Relaxed surfaces of TiTa3Sr4O12 (Cmmm)

Miller indices refer to the conventional cell with roughly a = 16.0 Å, b = 8.0 Å, c = 4.0 Å. A slab's termination, or an adsorbate's site, needn't be the most stable one. Unless it was free, the lattice is the bulk crystal's, which may come from another functional.

A (100) slab (48 O, 16 Sr, 12 Ta and 4 Ti atoms), relaxed in r2SCAN with the first 32 atoms held:
80
Lattice="8.0122 0 0 4.0061 8.0105 0 0 0 31.4305" pbc="T T F"
Ta 0 0 13.618
O 2.003 0 13.609
Ta 4.006 0 13.618
O 6.009 0 13.609
O 4.006 2.003 13.623
O 8.012 2.003 13.623
O 2.003 4.005 13.638
Ta 4.006 4.005 13.628
O 6.009 4.005 13.638
Ta 8.012 4.005 13.628
O 4.006 6.008 13.623
O 8.012 6.008 13.623
O 0 0 15.624
O 4.006 0 15.624
O 4.006 4.005 15.626
O 8.012 4.005 15.626
Sr 2.003 2.093 15.715
Sr 6.009 2.093 15.715
Sr 6.009 5.917 15.715
Sr 10.015 5.917 15.715
Ta 0 0 17.631
O 2.003 0 17.631
Ta 4.006 0 17.631
O 6.009 0 17.631
O 4.006 1.999 17.631
O 8.012 1.999 17.631
O 2.003 4.005 17.631
Ti 4.006 4.005 17.631
O 6.009 4.005 17.631
Ti 8.012 4.005 17.631
O 4.006 6.012 17.631
O 8.012 6.012 17.631
Sr 2.003 2.03 7.911
Sr 10.015 5.981 7.911
O 2.003 0.065 9.633
O 3.977 2.009 9.63
O 8.041 2.009 9.63
Ta 4.057 4.005 9.608
O 6.009 4.005 9.631
Ta 7.961 4.005 9.608
O 3.977 6.001 9.63
O 8.041 6.001 9.63
O 10.015 7.946 9.633
Ti 0 0 9.709
Ti 4.006 0 9.709
O 2.003 4.005 9.691
Sr 6.009 1.897 11.407
Sr 6.009 6.113 11.407
O 0 0 11.627
O 4.006 0 11.627
Sr 2.003 1.986 11.56
O 3.921 4.005 11.627
O 8.097 4.005 11.627
Sr 10.015 6.024 11.56
O 0 0 19.576
O 4.006 0 19.576
Sr 2.003 2.088 19.609
O 4.084 4.005 19.594
O 7.935 4.005 19.594
Sr 10.015 5.922 19.609
Sr 6.009 2.097 19.661
Sr 6.009 5.913 19.661
O 2.003 4.005 21.285
O 2.003 0.045 21.497
O 3.941 2.006 21.517
O 8.078 2.006 21.517
O 3.941 6.005 21.517
O 8.078 6.005 21.517
O 10.015 7.966 21.497
O 6.009 4.005 21.608
Ta 0 0 21.732
Ta 4.006 0 21.732
Ta 4.011 4.005 21.718
Ta 8.007 4.005 21.718
O 3.514 4.005 23.501
O 8.504 4.005 23.501
O 0 0 23.55
O 4.006 0 23.55
Sr 2.003 1.945 23.558
Sr 10.015 6.065 23.558

A (100) slab (24 O, 8 Sr, 6 Ta and 2 Ti atoms), relaxed in r2SCAN with the first 20 atoms held:
40
Lattice="4.0061 0 0 0 8.0105 0 0 0 29.5149" pbc="T T F"
Ta 0 0 11.713
O 2.003 0 11.722
O 0 2.003 11.708
Ta 0 4.005 11.703
O 2.003 4.005 11.693
O 0 6.008 11.708
O 0 0 13.71
O 0 4.005 13.709
Sr 2.003 1.912 13.8
Sr 2.003 6.099 13.8
Ti 0 0 15.715
O 2.003 0 15.715
O 0 2.007 15.715
Ta 0 4.005 15.715
O 2.003 4.005 15.715
O 0 6.004 15.715
Sr 2.003 1.912 17.631
Sr 2.003 6.099 17.631
O 0 0 17.721
O 0 4.005 17.722
O 2.003 0 7.742
O 0 1.979 7.75
O 0 6.031 7.75
Ta 0 0 7.795
Ti 0 4.005 7.8
O 2.003 4.005 7.781
Sr 2.003 2.096 9.474
Sr 2.003 5.914 9.474
O 0 0 9.703
O 0 4.005 9.707
Ta 0 0 19.741
O 2.003 0 19.713
O 0 2.004 19.723
Ta 0 4.005 19.747
O 2.003 4.005 19.734
O 0 6.006 19.723
Sr 2.003 2.008 21.609
Sr 2.003 6.003 21.609
O 0 0 21.706
O 0 4.005 21.712

A (110) slab (24 O, 8 Sr, 6 Ta and 2 Ti atoms), relaxed in r2SCAN with the first 15 atoms held:
40
Lattice="4.0061 0 0 0 8.9603 0 0 0 28.8774" pbc="T T F"
O 0 8.956 12.18
Sr 2.003 4.44 12.299
O 0 2.684 13.071
Ta 0 7.161 13.076
O 2.003 7.153 13.081
Sr 2.003 1.013 14.012
O 0 5.374 13.969
Ti 0 3.581 14.866
O 2.003 3.581 14.866
O 0 8.061 14.866
Sr 2.003 6.149 15.72
O 0 1.787 15.762
Ta 0 0 16.655
O 2.003 0.009 16.651
O 0 4.478 16.661
O 2.003 0.216 7.669
Ti 0 8.876 7.89
O 0 4.094 7.982
Sr 2.003 2.708 8.612
O 0 7.203 8.686
O 0 1.025 9.439
Ta 0 5.313 9.394
O 2.003 5.381 9.584
Sr 2.003 7.959 10.323
O 0 3.675 10.58
Ta 0 1.814 11.294
O 2.003 1.794 11.282
O 0 6.311 11.279
Sr 2.003 2.661 17.473
O 0 7.154 17.549
O 0 1.041 18.342
Ta 0 5.362 18.483
O 2.003 5.351 18.46
O 0 3.557 19.265
Sr 2.003 7.845 20.018
Ta 0 1.614 20.25
O 2.003 1.79 20.179
O 0 6.107 20.277
Sr 2.003 4.242 20.965
O 0 8.93 21.059

A (310) slab (36 O, 12 Sr, 9 Ta and 3 Ti atoms), relaxed in r2SCAN with the first 20 atoms held:
60
Lattice="4.0061 0 0 0 14.4437 0 0 0 28.2031" pbc="T T F"
Ti 0 6.664 12.145
O 2.003 6.664 12.145
O 0 13.886 12.145
Sr 2.003 4.01 12.678
O 0 11.109 12.699
Ta 0 1.105 13.261
O 2.003 1.1 13.269
O 0 8.333 13.259
O 0 5.551 13.813
Sr 2.003 12.8 13.936
O 0 2.774 14.368
Ta 0 9.996 14.368
O 2.003 9.996 14.368
Sr 2.003 7.191 14.8
O 0 14.441 14.922
Ta 0 4.443 15.475
O 2.003 4.448 15.467
O 0 11.658 15.477
O 0 8.882 16.037
Sr 2.003 1.537 16.058
O 0 7.326 7.655
O 2.003 14.302 7.714
Ti 0 0.069 7.941
Sr 2.003 5.936 8.221
O 0 4.48 8.337
Sr 2.003 11.676 8.423
Ta 0 8.76 8.806
O 2.003 8.972 8.847
O 0 1.574 8.998
O 0 13.253 9.319
Ta 0 3.451 9.866
O 0 10.569 9.936
O 2.003 3.304 10.039
Sr 2.003 0.694 10.448
O 0 7.91 10.555
Ta 0 12.197 11.033
O 2.003 12.229 11.03
O 0 4.901 11.158
O 0 2.189 11.62
Sr 2.003 9.217 11.555
O 0 6.23 16.47
Ti 0 13.343 16.568
O 2.003 13.269 16.555
Sr 2.003 10.618 16.919
O 0 3.341 17.098
O 0 0.556 17.482
Ta 0 7.759 17.821
O 2.003 7.881 17.834
O 0 12.245 18.338
Sr 2.003 4.631 18.524
O 2.003 1.989 18.638
Ta 0 1.984 18.989
O 0 6.362 19.164
Sr 2.003 13.757 19.281
Ta 0 10.664 19.476
O 2.003 10.735 19.532
O 0 3.615 19.825
O 0 8.782 19.89
O 0 0.586 20.188
Sr 2.003 7.639 20.442
